Relaxed point defects in ZnCd3P8 (P21)

Each is one defect in a periodic cell, named by the atoms that it adds and removes. Nearby atoms may have rearranged, and its site needn't be the most stable one. Unless it was free, the lattice is the bulk crystal's, which may come from another functional.

One Cd vacancy (Cd23P64Zn8), relaxed in r2SCAN:
95
Lattice="-10.5358 0 -0.0284 -15.812 0 10.4255 0 19.486 0" pbc="T T T"
P -10.45 12.102 0.006
P -5.188 12.077 0.03
P -10.363 7.328 0.108
P -5.064 7.347 0.116
Cd -3.509 15.547 0.622
Cd -8.777 15.555 0.603
Zn -7.17 1.014 0.814
Zn -1.908 1.025 0.846
P -6.931 10.924 0.869
P -1.634 10.945 0.888
P -8.813 6.209 1.151
P -3.591 6.165 1.187
P -11.638 18.339 1.42
P -6.364 18.332 1.429
P -9.475 13.286 1.538
P -4.218 13.276 1.556
Cd -9.723 3.89 1.836
Cd -4.643 3.952 1.97
Cd -11.281 8.845 1.969
Cd -5.948 8.87 2.002
P -13.123 17.116 2.426
P -7.851 17.113 2.436
P -13.156 12.064 2.458
P -7.892 12.056 2.47
P -7.879 2.329 2.735
P -13.214 2.36 2.7
P -7.907 7.316 2.796
P -13.218 7.377 2.758
Cd -15.063 18.614 3.211
Cd -9.795 18.599 3.218
Cd -11.284 13.645 3.347
Cd -6.025 13.636 3.368
P -11.59 3.557 3.613
P -9.396 8.579 3.738
P -6.46 3.672 3.767
P -14.716 8.557 3.804
P -12.215 15.908 4.031
P -6.95 15.903 4.045
P -14.172 1.227 4.304
P -8.895 1.2 4.312
Zn -13.908 10.727 4.363
Zn -8.619 10.731 4.39
Cd -12.309 5.793 4.589
P -15.933 2.382 5.121
P -10.628 2.356 5.142
P -15.992 17.072 5.059
P -10.724 17.076 5.077
P -15.726 7.189 5.216
P -15.724 12.084 5.233
P -10.444 12.093 5.24
P -10.31 7.292 5.331
Cd -14.047 15.548 5.823
Cd -19.317 15.552 5.817
Zn -17.706 1.002 5.997
Zn -12.454 1.009 6.016
P -17.448 10.92 6.086
P -12.176 10.936 6.074
P -14.171 6.167 6.328
P -19.349 6.162 6.353
P -16.905 18.33 6.634
P -20.009 13.275 6.75
P -11.638 18.337 6.651
P -14.745 13.276 6.757
Cd -20.273 3.858 7.004
Cd -15.072 3.899 7.001
Cd -16.546 8.747 7.081
Cd -11.299 8.827 7.175
P -18.395 17.121 7.647
P -13.156 12.048 7.682
P -18.416 12.058 7.681
P -13.123 17.115 7.657
P -18.441 2.296 7.942
P -13.186 2.337 7.933
P -18.535 7.318 7.983
P -13.252 7.355 7.955
Cd -20.337 18.612 8.436
Cd -15.067 18.608 8.439
Cd -21.83 13.632 8.553
Cd -16.553 13.652 8.562
P -16.856 3.538 8.844
P -22.12 3.554 8.831
P -19.992 8.616 8.959
P -14.743 8.569 8.967
P -22.756 15.904 9.235
P -17.491 15.911 9.253
P -24.691 1.214 9.508
P -19.445 1.218 9.556
Zn -24.463 10.72 9.56
Zn -19.158 10.742 9.593
Cd -22.813 5.817 9.75
Cd -17.576 5.759 9.84
P -21.264 17.071 10.281
P -16 17.083 10.296
P -21.163 2.398 10.398
P -15.883 2.371 10.387
